Relaxed point defects in NiK2Te2 (Immm)

Each is one defect in a periodic cell, named by the atoms that it adds and removes. Nearby atoms may have rearranged, and its site needn't be the most stable one. Unless it was free, the lattice is the bulk crystal's, which may come from another functional.

One Te vacancy (K20Ni10Te19, charge +2), relaxed in r2SCAN+rVV10:
49
Lattice="5.0959 3.9185 9.5523 -10.1918 0 7.6418 -5.0959 -11.7555 1.9105" pbc="T T T"
Te -0.211 -1.519 1.9
Te -5.065 -5.661 3.8
K -2.017 -3.905 3.839
Te -5.088 -2.313 3.817
Ni 0.107 -0.244 3.942
Te -0.023 1.586 5.577
Ni -5.098 -3.99 5.728
K -7.031 0.004 5.69
K -7.15 -7.709 5.804
K -3.049 -7.732 5.791
K -3.098 -0.054 5.767
Te 0.053 -1.709 5.892
K -8.187 -3.89 7.615
Te -5.114 -2.304 7.619
Ni -10.184 -7.768 7.654
Te -5.116 -5.611 7.681
K -2.06 -3.993 7.708
Ni 0.009 0.038 7.651
K -13.207 -7.698 9.479
Te -0.011 -1.646 9.524
K -7.173 -0.014 9.515
K -3.111 0.024 9.53
K 3.08 0.017 9.524
Te -10.23 -9.428 9.588
K -7.108 -7.863 9.579
K -3.081 -7.912 9.569
Te -10.131 -6.112 9.552
Ni -5.107 -3.928 9.556
Te -0.018 1.658 9.571
Te 0.012 -6.235 9.704
K -2.068 -3.835 11.412
Te -5.121 -2.24 11.426
Ni -10.212 -7.749 11.471
Te -5.076 -5.562 11.481
K -8.163 -3.889 11.46
Ni 0.006 -0.044 11.459
K -3.019 -0.07 13.282
K -7.097 -0.049 13.337
Te -10.229 -9.428 13.361
K -7.121 -7.801 13.385
K -3.192 -7.77 13.411
Te -10.198 -6.089 13.394
Ni -5.082 -3.881 13.371
Te -5.001 2.226 15.105
Ni -10.173 -7.773 15.266
Te -5.027 -5.52 15.315
K -8.117 -4.005 15.344
Te -5.119 -2.217 15.269
Ni -4.986 3.679 17.062

One Te vacancy (K20Ni10Te19, charge +1, atomic moments summing to 0.9 μB), relaxed in r2SCAN+rVV10:
49
Lattice="5.0959 3.9185 9.5523 -10.1918 0 7.6418 -5.0959 -11.7555 1.9105" pbc="T T T"
Te -5.075 -5.668 3.807
K -2.014 -3.907 3.832
Te -5.093 -2.304 3.811
Ni 0.054 -0.157 3.939
Ni -5.097 -3.98 5.73
K -7.075 0.001 5.693
K -7.146 -7.729 5.814
K -3.046 -7.733 5.801
Te 0.023 -1.774 5.844
K -3.062 -0.038 5.756
Te -5.105 -10.062 7.525
K -8.193 -3.883 7.634
Te -5.106 -2.29 7.616
Ni 0.005 0.008 7.593
Ni -10.173 -7.804 7.657
Te -5.111 -5.592 7.682
K -2.036 -3.984 7.693
K -13.206 -7.708 9.478
Te -10.156 -6.124 9.547
Te -0.007 -1.643 9.506
K -7.168 0.008 9.526
K -3.108 0.018 9.533
K 3.086 0.032 9.533
Te -0.016 1.634 9.536
Te -10.215 -9.472 9.583
K -7.112 -7.851 9.577
K -3.071 -7.898 9.553
Ni -5.106 -3.913 9.558
Te -10.298 -1.549 9.556
Te 0.013 -6.157 9.694
K -8.172 -3.897 11.448
K -2.062 -3.829 11.41
Te -5.126 -2.229 11.437
Ni 0.004 -0.047 11.447
Ni -10.202 -7.783 11.471
Te -5.064 -5.569 11.477
K -3.037 -0.057 13.306
Te -10.225 -9.435 13.381
K -7.109 -7.819 13.381
K -3.136 -7.808 13.393
Te -10.179 -6.125 13.395
Ni -5.078 -3.891 13.372
K -7.142 -0.048 13.355
Te -5.042 2.19 15.151
Ni -10.177 -7.788 15.307
Te -5.037 -5.548 15.304
K -8.135 -3.994 15.329
Te -5.115 -2.234 15.28
Ni -5.043 3.739 17.08

One Ni vacancy (K20Ni9Te20, charge -2), loosely relaxed in r2SCAN+rVV10:
49
Lattice="5.0959 3.9185 9.5523 -10.1918 0 7.6418 -5.0959 -11.7555 1.9105" pbc="T T T"
Te -5.098 -5.557 3.844
K -2.034 -3.997 3.845
Te -5.098 -2.217 3.878
Ni -0.008 0.009 3.948
Te -5.086 -9.918 4.075
K -7.324 0.015 5.739
K -3.083 0.023 5.7
K -7.136 -7.788 5.817
K -3.04 -7.777 5.836
Ni -5.132 -3.91 5.76
Te -0.032 -1.646 5.839
Te -0.013 1.665 5.84
Ni -10.21 -7.901 7.576
K -8.269 -3.818 7.618
K -2.072 -3.827 7.611
Te -5.138 -5.578 7.668
Te -5.171 -2.235 7.653
Ni -0.001 0.014 7.743
Te -0.031 -6.003 9.28
Te -10.232 -6.195 9.434
Te -10.221 -9.572 9.486
K -7.292 0.009 9.521
K -3.046 0.008 9.506
K 3.124 0.112 9.528
K -13.32 -7.952 9.57
K -2.904 -7.85 9.578
K -7.148 -7.846 9.593
Ni -5.098 -3.92 9.55
Te 0.024 1.734 9.613
Te 0.035 -1.646 9.663
Te -10.162 -1.837 9.816
Ni -10.191 -7.852 11.356
Te -5.027 -5.605 11.449
Te -5.057 -2.262 11.432
K -8.124 -4.011 11.488
K -1.926 -4.023 11.48
Ni 0.015 0.061 11.523
Te -10.18 -9.502 13.258
Te -10.162 -6.194 13.262
Ni -5.063 -3.929 13.342
K -7.155 -0.062 13.266
K -3.06 -0.053 13.282
K -7.112 -7.861 13.4
K -2.872 -7.852 13.36
Te -5.108 2.081 15.025
Ni -10.187 -7.849 15.151
Te -5.099 -5.624 15.221
K -8.161 -3.843 15.256
Te -5.098 -2.282 15.257

One Ni vacancy (K20Ni9Te20, charge -1, atomic moments summing to 0.7 μB), loosely relaxed in r2SCAN+rVV10:
49
Lattice="5.0959 3.9185 9.5523 -10.1918 0 7.6418 -5.0959 -11.7555 1.9105" pbc="T T T"
Te -5.097 -5.563 3.815
Te -5.093 -2.232 3.836
Ni -0.017 0.014 3.83
K -2.042 -4.02 3.856
Te -5.082 -9.902 4.033
Ni -5.125 -3.916 5.734
Te -0.05 -1.65 5.738
K -7.289 0.016 5.734
K -3.113 0.025 5.716
K -7.144 -7.772 5.808
K -3.038 -7.75 5.823
Te -0.011 1.663 5.762
Ni -10.208 -7.882 7.627
K -8.232 -3.881 7.621
K -2.082 -3.799 7.606
Te -5.176 -2.241 7.635
Te -5.118 -5.577 7.661
Ni -0.007 0 7.657
Te -0.029 -5.977 9.321
Te -10.208 -6.185 9.503
Ni -5.098 -3.919 9.549
K -7.26 -0.002 9.525
K -3.06 0 9.518
K 3.096 0.05 9.54
Te 0.025 1.71 9.549
Te -10.22 -9.548 9.55
K -13.291 -7.89 9.559
K -7.136 -7.84 9.58
K -2.935 -7.838 9.574
Te 0.013 -1.654 9.597
Te -10.166 -1.862 9.779
Ni -10.186 -7.839 11.443
Te -5.078 -2.262 11.439
Te -5.017 -5.597 11.464
K -8.113 -4.04 11.494
K -1.962 -3.959 11.481
Ni 0.012 0.044 11.471
Te -10.184 -9.503 13.337
K -7.158 -0.09 13.276
K -3.053 -0.067 13.292
K -7.082 -7.863 13.383
K -2.905 -7.855 13.364
Te -10.146 -6.189 13.361
Ni -5.07 -3.924 13.366
Te -5.114 2.062 15.067
K -8.154 -3.819 15.242
Ni -10.178 -7.853 15.27
Te -5.102 -5.608 15.264
Te -5.098 -2.275 15.283

One interstitial Te atom (K20Ni10Te21, charge -2), relaxed in r2SCAN+rVV10:
51
Lattice="5.0959 3.9185 9.5523 -10.1918 0 7.6418 -5.0959 -11.7555 1.9105" pbc="T T T"
Ni -5.11 -11.731 1.97
Te -5 -5.61 3.753
Te -5.082 -2.327 3.755
Te -5.17 -10.073 3.859
K -1.755 -4.069 3.915
Ni -0.182 0.077 3.893
K -7.177 -0.119 5.502
K -7.345 -7.766 5.622
K -3.299 -0.022 5.641
K -3.262 -7.959 5.684
Ni -5.094 -3.976 5.675
Te -0.283 -1.562 5.826
Ni -10.453 -7.965 7.503
Te -5.154 -5.677 7.557
Te -5.155 -2.319 7.591
Te -5.479 -9.964 7.664
K -2.091 -4.009 7.677
Ni -0.228 0.113 7.655
K -8.201 -4.056 8.122
K -7.188 0.058 9.211
Te -10.307 -9.646 9.397
K -13.393 -7.985 9.372
Te -0.001 -6.312 9.438
K -3.05 -7.815 9.475
Te -10.392 -6.486 9.534
Ni -4.886 -4.027 9.481
Te 0.006 -1.641 9.455
K -3.072 0.115 9.455
Te 0.022 1.734 9.553
K -7.194 -7.56 9.683
Te -10.177 -1.589 9.652
K 3.073 -0.125 9.834
Te -4.478 -2.352 11.301
Te -4.622 -5.628 11.412
K -1.679 -4.012 11.382
Ni 0.029 -0.026 11.403
Ni -10.433 -8.187 11.456
Te -8.241 -4.655 11.533
Te -5.394 1.887 11.543
K -7.511 -1.648 11.972
K -7.199 -7.658 13.136
Ni -4.997 -3.942 13.232
K -3.07 -7.905 13.386
Te -10.37 -6.599 13.434
K -3.1 -0.062 13.511
K -7.509 0.556 14.087
K -8.314 -4.082 14.92
Te -5.194 -5.672 15.114
Te -5.384 -2.248 15.153
Ni -10.376 -8.215 15.361
Te -5.016 2.078 15.573

One interstitial K atom (K21Ni10Te20, charge +1), relaxed in r2SCAN+rVV10:
51
Lattice="5.0959 3.9185 9.5523 -10.1918 0 7.6418 -5.0959 -11.7555 1.9105" pbc="T T T"
Ni -0.127 -0.042 0.103
K -3.221 -7.804 2.06
Te -0.221 -1.627 2.082
Te -5.279 -10.094 3.888
Te -5.273 -5.596 3.913
K -2.156 -3.943 3.909
Te -5.233 -2.254 3.905
Ni -0.174 0.052 3.943
K -3.218 0.023 5.687
K -7.304 -7.954 5.802
K -3.259 -7.867 5.802
Ni -5.033 -3.928 5.786
K -7.229 0.012 5.819
Te -0.168 -1.61 5.867
K -7.888 -4.187 6.181
Ni -10.369 -7.81 7.664
Te -5.108 -5.613 7.695
K -2.078 -3.923 7.742
Te -5.132 -2.268 7.674
Te -5.255 -10.05 7.759
Ni -0.154 0.037 7.758
K -7.909 -3.732 9.156
K -3.2 0.045 9.34
Te -10.344 -9.448 9.582
K -3.163 -7.899 9.638
K -7.254 -7.845 9.623
Te -0.124 -6.236 9.649
Te -10.317 -6.129 9.576
Ni -5.042 -3.95 9.584
K 2.957 0.023 9.622
K -7.285 0.089 9.586
Te -0.158 -1.634 9.667
Te -0.153 1.681 9.668
Te -5.29 -2.288 11.45
Ni -10.354 -7.792 11.502
Te -5.222 -5.616 11.479
K -2.161 -3.944 11.518
Ni -0.127 0.006 11.559
K -8.257 -3.953 12.214
K -3.139 0.052 12.707
Te -10.394 -9.474 13.381
K -7.294 -7.829 13.444
K -3.254 -7.826 13.419
Ni -5.265 -3.959 13.382
K -7.272 0.062 13.43
Te -10.407 -6.206 13.484
Te -5.377 -2.296 15.246
Te -5.301 -5.583 15.323
Ni -10.328 -7.89 15.368
Te -5.15 2.193 15.381
K -8.368 -3.935 15.606

One interstitial Ni atom (K20Ni11Te20, charge +2), relaxed in r2SCAN+rVV10:
51
Lattice="5.0959 3.9185 9.5523 -10.1918 0 7.6418 -5.0959 -11.7555 1.9105" pbc="T T T"
Te -5.139 -10.059 3.825
Ni -1.821 -6.13 3.798
K -1.906 -3.183 3.771
Te -5.115 -2.266 3.844
Ni 0.03 0.022 3.837
Te -4.27 -5.544 3.851
K -7.088 -7.845 5.743
Ni -4.911 -3.959 5.721
K -7.143 0.001 5.72
K -3.081 0.012 5.749
Te 0.117 -1.615 5.803
Te -0.035 1.626 5.812
K -3.109 -8.115 5.915
Ni -10.254 -7.82 7.643
Te -5.09 -5.607 7.632
K -8.176 -3.939 7.636
K -2.054 -3.885 7.576
Te -5.15 -2.294 7.614
Ni 0.003 -0.016 7.724
K -13.33 -8.129 9.388
Te -0.109 -6.161 9.448
Te -10.15 -9.506 9.523
Ni -5.129 -3.935 9.54
Te -10.048 -1.556 9.473
K -3.062 -0.065 9.509
K 3.065 0.01 9.54
K -3.138 -7.854 9.613
K -7.13 -7.82 9.562
Te -10.37 -6.188 9.564
Te 0.035 -1.695 9.634
K -7.05 0.047 9.554
Te -0.045 1.626 9.629
Ni -10.278 -7.884 11.443
Ni 0.006 -7.746 11.418
K -2.044 -3.965 11.417
K -8.202 -3.855 11.447
Te -5.074 -2.262 11.438
Te -5.177 -5.567 11.474
Ni 0.187 -0.037 11.53
Te -4.998 2.231 11.46
K -3.098 -7.778 13.344
Te -10.359 -6.213 13.315
K -7.117 -7.809 13.411
Ni -5.096 -3.905 13.369
K -2.959 -0.094 13.361
K -7.051 0.013 13.387
Ni -10.303 -7.847 15.235
Te -5.098 -5.558 15.289
K -8.154 -3.889 15.266
Te -5.065 -2.245 15.281
Te -5.091 2.303 15.281

One interstitial Ni atom (K20Ni11Te20, charge +1, atomic moments summing to 0.9 μB), relaxed in r2SCAN+rVV10:
51
Lattice="5.0959 3.9185 9.5523 -10.1918 0 7.6418 -5.0959 -11.7555 1.9105" pbc="T T T"
Te -5.123 -10.068 3.825
Ni -1.855 -6.14 3.811
Te -4.368 -5.574 3.847
K -1.939 -3.218 3.778
Te -5.121 -2.252 3.838
Ni 0.04 0.016 3.836
K -7.072 -7.83 5.727
Ni -4.922 -3.936 5.728
K -7.144 -0.005 5.721
Te 0.117 -1.625 5.796
K -3.084 0.007 5.752
Te -0.05 1.637 5.799
K -3.102 -8.104 5.921
Ni -10.242 -7.827 7.637
Te -5.086 -5.599 7.637
K -8.173 -3.937 7.636
K -2.049 -3.89 7.565
Te -5.146 -2.277 7.628
Ni 0.007 -0.009 7.71
K -13.332 -8.118 9.389
Te -0.099 -6.169 9.448
Te -10.163 -9.514 9.528
Ni -5.123 -3.931 9.544
Te -10.069 -1.574 9.485
K -3.059 -0.054 9.518
K -3.125 -7.855 9.606
K -7.148 -7.812 9.566
Te -10.363 -6.173 9.56
Te 0.041 -1.685 9.619
K -7.061 0.04 9.556
K 3.063 0.018 9.56
Te -0.056 1.651 9.604
Ni -10.241 -7.877 11.446
Ni 0.011 -7.764 11.421
K -8.199 -3.879 11.444
K -2.021 -3.948 11.428
Te -5.081 -2.257 11.446
Te -5.15 -5.574 11.475
Ni 0.173 -0.013 11.51
Te -5.012 2.219 11.455
K -3.087 -7.786 13.342
Te -10.337 -6.198 13.325
K -7.134 -7.806 13.407
Ni -5.084 -3.906 13.372
K -2.943 -0.092 13.358
K -7.059 0.021 13.391
Ni -10.262 -7.863 15.242
Te -5.088 -5.565 15.284
K -8.155 -3.893 15.272
Te -5.06 -2.242 15.281
Te -5.089 2.277 15.282

Te in place of one K atom (K19Ni10Te21, charge +1), relaxed in r2SCAN+rVV10:
50
Lattice="5.0959 3.9185 9.5523 -10.1918 0 7.6418 -5.0959 -11.7555 1.9105" pbc="T T T"
Te -2.864 -7.833 2.874
Te -5.01 -10.136 3.677
Te -4.958 -5.578 3.688
K -1.954 -3.91 3.82
Te -5.063 -2.28 3.777
Ni 0.086 0.044 3.775
K -7.018 -7.809 5.6
K -7.182 -0.079 5.63
Ni -4.972 -3.973 5.672
Te -0.021 -1.596 5.723
K -3.094 0.014 5.673
K -3.012 -7.835 6.135
Te -5.092 -2.287 7.544
Te -5.144 -10.046 7.58
Ni -10.13 -7.843 7.586
Te -5.09 -5.565 7.633
K -1.974 -3.915 7.607
Ni -0.092 0.086 7.593
K -8.172 -3.911 7.666
Te -10.43 -9.514 9.426
Te -10.35 -6.173 9.438
K -3.141 0.014 9.45
K -7.255 -7.826 9.505
Te -0.073 -6.301 9.462
Ni -5.076 -3.885 9.509
Te -0.074 -1.569 9.468
K -7.092 -0.074 9.515
K 2.986 0.048 9.517
Te -0.127 1.722 9.513
K -3.132 -7.881 9.613
Te -10.17 -1.673 9.556
Ni -10.621 -7.841 11.357
Te -5.077 -5.556 11.415
K -1.917 -3.927 11.352
Te -5.019 -2.232 11.411
Ni 0.009 0.032 11.39
K -8.116 -3.885 11.692
Te -10.203 -9.519 13.266
K -3.056 -7.851 13.322
Te -10.2 -6.237 13.329
Ni -5.006 -3.897 13.321
K -7.127 -0.051 13.346
K -3.029 0.004 13.305
K -7.118 -7.787 13.369
Ni -10.213 -7.931 15.21
Te -4.987 -5.565 15.214
Te -4.982 -2.253 15.234
Te -5.153 2.175 15.224
K -7.989 -3.927 16.156
Ni -5.076 3.841 17.123

Te in place of one K atom (K19Ni10Te21, charge -1), loosely relaxed in r2SCAN+rVV10:
50
Lattice="5.0959 3.9185 9.5523 -10.1918 0 7.6418 -5.0959 -11.7555 1.9105" pbc="T T T"
Te -5.135 -10.343 3.902
Te -5.164 -5.382 3.861
Ni -0.029 -0.197 3.903
K -2.074 -3.915 4.038
Te -5.136 -2.051 3.982
K -2.797 -7.851 4.104
Te 0.002 1.63 5.618
K -6.947 -7.795 5.769
Ni -5.114 -3.796 5.803
K -3.007 0.012 5.828
Te 0.056 -1.749 5.901
Te -5.019 -5.522 7.646
K -12.262 -11.58 7.748
Ni -10.109 -7.833 7.676
K -8.115 -3.923 7.67
Te -5.054 -2.195 7.732
Ni 0.029 0.112 7.654
Ni -10.252 -0.326 7.788
K -1.919 -3.958 7.872
K -3.17 -7.974 9.247
K -7.1 -7.793 9.489
Te -0.048 1.806 9.527
Te -10.176 -9.451 9.612
Te -10.177 -6.188 9.6
Ni -5.078 -3.907 9.595
K 3.013 -0.157 9.634
K -7.175 -0.115 9.601
K -3.198 0.139 9.595
Te -0.213 -6.574 9.749
Te -10.223 -1.935 9.727
Te -0.213 -1.289 9.702
Te 0.992 -3.958 10.23
Ni -10.022 -7.82 11.521
Te -5.056 -5.61 11.485
K -8.141 -4.037 11.475
Te -5.113 -2.263 11.511
Te -5.128 2.23 11.467
Ni -0.085 0.292 11.583
K -2.061 -3.936 11.732
K -3.064 -7.939 13.346
K -7.088 -7.833 13.427
Ni -4.986 -3.936 13.406
K -7.141 -0.01 13.359
K -3.088 0.083 13.373
Te -10.143 -6.203 13.491
K -7.866 -3.957 14.945
Ni -10.155 -7.965 15.326
Te -4.903 -5.598 15.322
Te -4.94 -2.252 15.303
Te -5.147 2.087 15.327

Te in place of one K atom (K19Ni10Te21, charge -2, atomic moments summing to 0.8 μB), relaxed in r2SCAN+rVV10:
50
Lattice="5.0959 3.9185 9.5523 -10.1918 0 7.6418 -5.0959 -11.7555 1.9105" pbc="T T T"
Te -3.829 -7.837 1.92
Te -5.094 -5.47 3.717
Te -5.127 -2.161 3.849
Te -5.117 -10.314 3.853
K -2.021 -3.982 3.851
Ni -0.019 -0.172 3.883
K -3.005 -7.862 5.332
K -7.061 -7.815 5.661
Ni -5.056 -3.849 5.726
K -2.997 0.013 5.732
K -7.108 0.082 5.805
Te 0.02 -1.756 5.881
Te -5.068 -10.03 7.479
Ni -10.085 -7.819 7.626
Te -5.02 -5.586 7.59
Ni -0.013 0.144 7.569
K -8.11 -3.924 7.662
K -1.978 -3.937 7.713
Te -5.071 -2.194 7.686
Ni -10.235 -0.17 7.663
K -3.064 -7.903 9.392
Te -10.082 -9.45 9.544
K -7.046 -7.818 9.463
Ni -5.083 -3.929 9.534
Te -0.015 -1.453 9.525
K -7.139 0.029 9.514
K -3.075 0.069 9.526
Te -0.021 1.779 9.477
Te -0.004 -6.292 9.642
Te -10.073 -6.178 9.55
Te -10.209 -1.801 9.613
K 3.079 -0.056 9.592
Te -5.096 -5.596 11.449
Te -5.122 -2.264 11.439
Ni -0.051 0.171 11.438
Te -5.082 2.191 11.413
Ni -10.102 -7.823 11.47
K -2.086 -3.927 11.457
K -8.177 -3.939 11.602
K -3.088 -7.905 13.337
K -7.165 -0.028 13.35
K -3.08 0.036 13.346
K -7.129 -7.829 13.366
Te -10.157 -6.17 13.432
Ni -5.079 -3.921 13.361
Ni -10.151 -7.92 15.283
Te -5.039 -5.592 15.275
Te -5.04 -2.231 15.25
Te -5.095 2.157 15.269
K -8.105 -3.901 15.689

K in place of one Te atom (K21Ni10Te19, charge +1), relaxed in r2SCAN+rVV10:
50
Lattice="5.0959 3.9185 9.5523 -10.1918 0 7.6418 -5.0959 -11.7555 1.9105" pbc="T T T"
K -5.196 -9.557 3.787
Te -5.083 -5.824 3.793
K -1.993 -3.954 3.801
Te -5.118 -2.413 3.823
Ni -0.012 -0.2 3.931
Ni -5.098 -4.09 5.732
K -7.109 -0.021 5.702
K -3.056 -0.024 5.73
Te -0.018 -1.788 5.81
K -7.277 -7.558 6.007
K -2.928 -7.594 5.977
Te -5.127 -10.014 7.432
Ni -0.02 0.035 7.526
K -1.992 -4.022 7.638
K -8.202 -3.842 7.628
Te -5.068 -2.353 7.579
Ni -10.179 -7.845 7.656
Te -5.101 -5.599 7.757
K -13.093 -7.564 9.271
Te 0.016 -1.64 9.412
Te -10.068 -6.145 9.528
K -7.068 -0.108 9.503
K -3.118 0.011 9.53
K 3.113 0.077 9.535
Te -0.032 1.591 9.542
Te -10.228 -9.498 9.593
K -7.084 -7.899 9.644
K -3.043 -7.912 9.629
Ni -5.097 -3.9 9.587
Te -10.193 -1.612 9.567
Te 0.012 -6.126 9.775
K -2.155 -3.651 11.173
K -8.153 -3.913 11.449
Ni -0.008 -0.139 11.43
Ni -10.171 -7.794 11.471
Te -5.001 -5.567 11.515
Te -5.173 -2.21 11.472
K 1.924 3.737 11.519
K -3.072 -0.095 13.34
K -7.21 -0.032 13.339
Te -10.218 -9.416 13.397
K -7.074 -7.86 13.404
Te -10.095 -6.127 13.385
Ni -5.074 -3.889 13.394
Te -5.075 2.145 15.122
Ni -10.158 -7.767 15.342
Te -5.015 -5.578 15.289
K -8.141 -4.033 15.28
Te -5.21 -2.243 15.307
Ni -5.079 3.645 17.069

K in place of one Te atom (K21Ni10Te19, charge +2, atomic moments summing to 0.9 μB), loosely relaxed in r2SCAN+rVV10:
50
Lattice="5.0959 3.9185 9.5523 -10.1918 0 7.6418 -5.0959 -11.7555 1.9105" pbc="T T T"
Te -0.148 -1.526 1.903
K -5.414 -9.583 3.783
Te -5.089 -5.826 3.79
K -2.008 -3.984 3.827
Te -5.117 -2.426 3.826
Ni 0.129 -0.243 3.97
Ni -5.097 -4.101 5.734
K -7.043 -0.011 5.674
K -3.063 -0.056 5.755
K -2.939 -7.601 5.944
Te 0.002 -1.838 5.879
K -7.272 -7.502 6.028
Te -5.134 -10.02 7.416
Ni -0.009 0.04 7.531
K -2 -4.031 7.647
K -8.186 -3.866 7.62
Te -5.074 -2.358 7.577
Ni -10.166 -7.815 7.665
Te -5.077 -5.607 7.765
K -13.085 -7.561 9.301
Te 0.024 -1.627 9.414
Te -10.055 -6.128 9.546
K -7.07 -0.102 9.472
K -3.129 0.014 9.528
K 3.107 0.039 9.522
Te -0.029 1.579 9.539
Te -10.222 -9.48 9.598
K -7.073 -7.896 9.645
K -3.048 -7.919 9.619
Ni -5.101 -3.9 9.584
Te 0.03 -6.141 9.771
K -2.176 -3.606 11.146
Ni -0.002 -0.144 11.432
Ni -10.166 -7.782 11.475
Te -4.986 -5.556 11.515
K -8.144 -3.931 11.472
Te -5.193 -2.205 11.462
K 1.793 3.758 11.522
K -3.056 -0.116 13.312
Te -10.223 -9.413 13.392
K -7.089 -7.845 13.397
Te -10.104 -6.124 13.391
Ni -5.067 -3.875 13.394
K -7.164 -0.044 13.368
Te -5.027 2.148 15.078
Ni -10.146 -7.765 15.32
Te -4.982 -5.549 15.303
K -8.12 -4.049 15.295
Te -5.211 -2.23 15.304
Ni -5.004 3.637 17.03

K in place of one Ni atom (K21Ni9Te20, charge -1), relaxed in r2SCAN+rVV10:
50
Lattice="5.0959 3.9185 9.5523 -10.1918 0 7.6418 -5.0959 -11.7555 1.9105" pbc="T T T"
Te -5.075 -5.561 3.89
K -2.039 -4.045 3.894
Te -5.081 -2.232 3.912
Ni -0.024 0.002 4.036
Te -5.015 -9.766 4.328
Ni -5.169 -3.906 5.791
K -3.151 0.023 5.76
K -7.181 -7.749 5.898
K -2.953 -7.664 5.894
Te -0.118 -1.637 5.921
Te -0.077 1.639 5.92
K -12.363 -11.72 7.433
Ni -10.243 -7.886 7.54
K -8.302 -3.858 7.56
Te -5.187 -5.577 7.687
K -2.206 -3.707 7.661
Te -5.291 -2.214 7.671
Ni -0.02 0.007 7.812
Te -0.094 -5.851 9.042
Te -10.287 -9.568 9.441
K -3.03 -7.865 9.419
Te -10.227 -6.182 9.386
K -3.012 0.025 9.453
K 3.129 0.055 9.516
K -13.311 -7.899 9.58
K -7.171 -7.861 9.65
Ni -5.089 -3.921 9.552
Te 0.044 -1.652 9.715
K -7.164 0.025 9.659
Te 0.112 1.735 9.661
Te -10.072 -1.987 10.06
Ni -10.164 -7.842 11.289
Te -4.883 -5.63 11.433
K -7.971 -4.139 11.44
Te -4.997 -2.263 11.414
K -0.087 -7.839 11.464
K -1.88 -3.977 11.54
Ni 0.06 0.052 11.562
K 2.164 3.88 11.695
Te -10.113 -9.476 13.179
Te -10.063 -6.199 13.18
K -7.23 -0.168 13.197
K -3.002 -0.094 13.199
K -7.035 -7.864 13.348
Ni -5.012 -3.934 13.31
Te -5.155 1.925 14.77
Ni -10.159 -7.84 15.064
Te -5.108 -5.605 15.193
K -8.144 -3.789 15.201
Te -5.11 -2.276 15.209

Ni in place of one Te atom (K20Ni11Te19, charge +1, atomic moments summing to 1.1 μB), relaxed in r2SCAN+rVV10:
50
Lattice="5.0959 3.9185 9.5523 -10.1918 0 7.6418 -5.0959 -11.7555 1.9105" pbc="T T T"
Ni -5.094 -10.548 3.82
Te -5.1 -5.6 3.762
Te -5.108 -2.269 3.771
Ni 0.005 -0.071 3.767
K -2.037 -3.918 3.853
K -7.136 -7.761 5.711
K -3.067 -7.75 5.7
Ni -5.103 -3.936 5.697
Te -0.009 -1.688 5.725
K -7.095 0.03 5.72
K -3.088 0.018 5.746
Te -5.094 -10.034 7.436
Ni -0.005 0.045 7.526
Te -5.094 -5.566 7.636
K -8.165 -3.919 7.639
Te -5.106 -2.264 7.602
Ni -10.187 -7.809 7.677
K -2.034 -3.933 7.697
Ni -10.187 -0.084 7.699
K -7.115 -7.814 9.522
K -3.075 -7.82 9.509
K -13.23 -7.729 9.535
Ni -5.096 -3.899 9.543
Te -0.003 -1.61 9.456
Te -0.001 1.675 9.46
Te -10.197 -9.455 9.624
Te -10.18 -6.133 9.581
Te -10.182 -1.668 9.563
K -7.097 0.026 9.564
K -3.094 0.035 9.573
K 3.076 0.013 9.553
Te -0.001 -6.11 9.793
Te -5.121 -2.226 11.446
Ni -0.001 0.001 11.395
Ni -10.191 -7.774 11.526
Te -5.062 -5.557 11.467
K -8.149 -3.938 11.488
K -2.06 -3.817 11.455
K -7.096 -7.801 13.352
K -3.097 -7.83 13.355
Ni -5.089 -3.889 13.377
K -7.128 -0.01 13.384
K -3.076 -0.007 13.37
Te -10.204 -9.409 13.457
Te -10.187 -6.115 13.462
Te -5.064 -5.549 15.308
K -8.147 -3.947 15.333
Te -5.113 -2.239 15.297
Te -5.083 2.255 15.286
Ni -10.19 -7.757 15.392

Ni in place of one K atom (K19Ni11Te20, charge +1), relaxed in r2SCAN+rVV10:
50
Lattice="5.0959 3.9185 9.5523 -10.1918 0 7.6418 -5.0959 -11.7555 1.9105" pbc="T T T"
Te -5.031 -10.143 3.804
Te -5.114 -5.477 3.781
Te -5.044 -2.207 3.771
Ni 0.08 -0.019 3.809
K -2.021 -3.95 3.859
K -3.044 -7.749 5.369
K -7.096 -7.768 5.672
Ni -5.095 -3.843 5.704
Te 0.042 -1.644 5.75
K -7.076 -0.192 5.654
K -3.037 -0.027 5.715
Te -5.092 -10.043 7.548
Te -5.084 -5.539 7.608
K -2.013 -3.893 7.631
Ni -0.047 0.079 7.594
Ni -10.387 -7.787 7.693
K -8.149 -3.915 7.67
Te -5.054 -2.208 7.651
Ni -10.108 -0.049 7.65
K -3.099 -7.823 9.409
K -7.214 -7.799 9.493
Te -0.11 -1.558 9.51
Te -0.074 1.749 9.477
Ni -13.646 -9.823 9.567
Te -11.259 -9.2 9.582
Te 0.08 -6.236 9.566
Te -10.25 -6.131 9.578
Ni -5.039 -3.895 9.554
Te -10.212 -1.7 9.576
K 2.981 -0.043 9.594
K -3.141 0.057 9.576
K -7.084 -0.205 9.689
K -1.838 -3.859 11.448
Ni -0.047 0.089 11.412
Ni -10.399 -7.777 11.469
Te -4.973 -5.568 11.46
Te -5.006 -2.297 11.516
K -8.087 -3.936 11.605
Te -10.229 -9.484 13.344
K -3.075 -7.831 13.34
K -7.076 -7.783 13.367
Te -10.101 -6.154 13.432
Ni -5.013 -3.95 13.419
K -7.117 0.004 13.4
K -3.061 0.052 13.362
Ni -10.088 -7.867 15.286
Te -5.043 -2.246 15.294
Te -5.141 2.232 15.29
Te -5.074 -5.582 15.38
K -8.117 -3.855 15.673
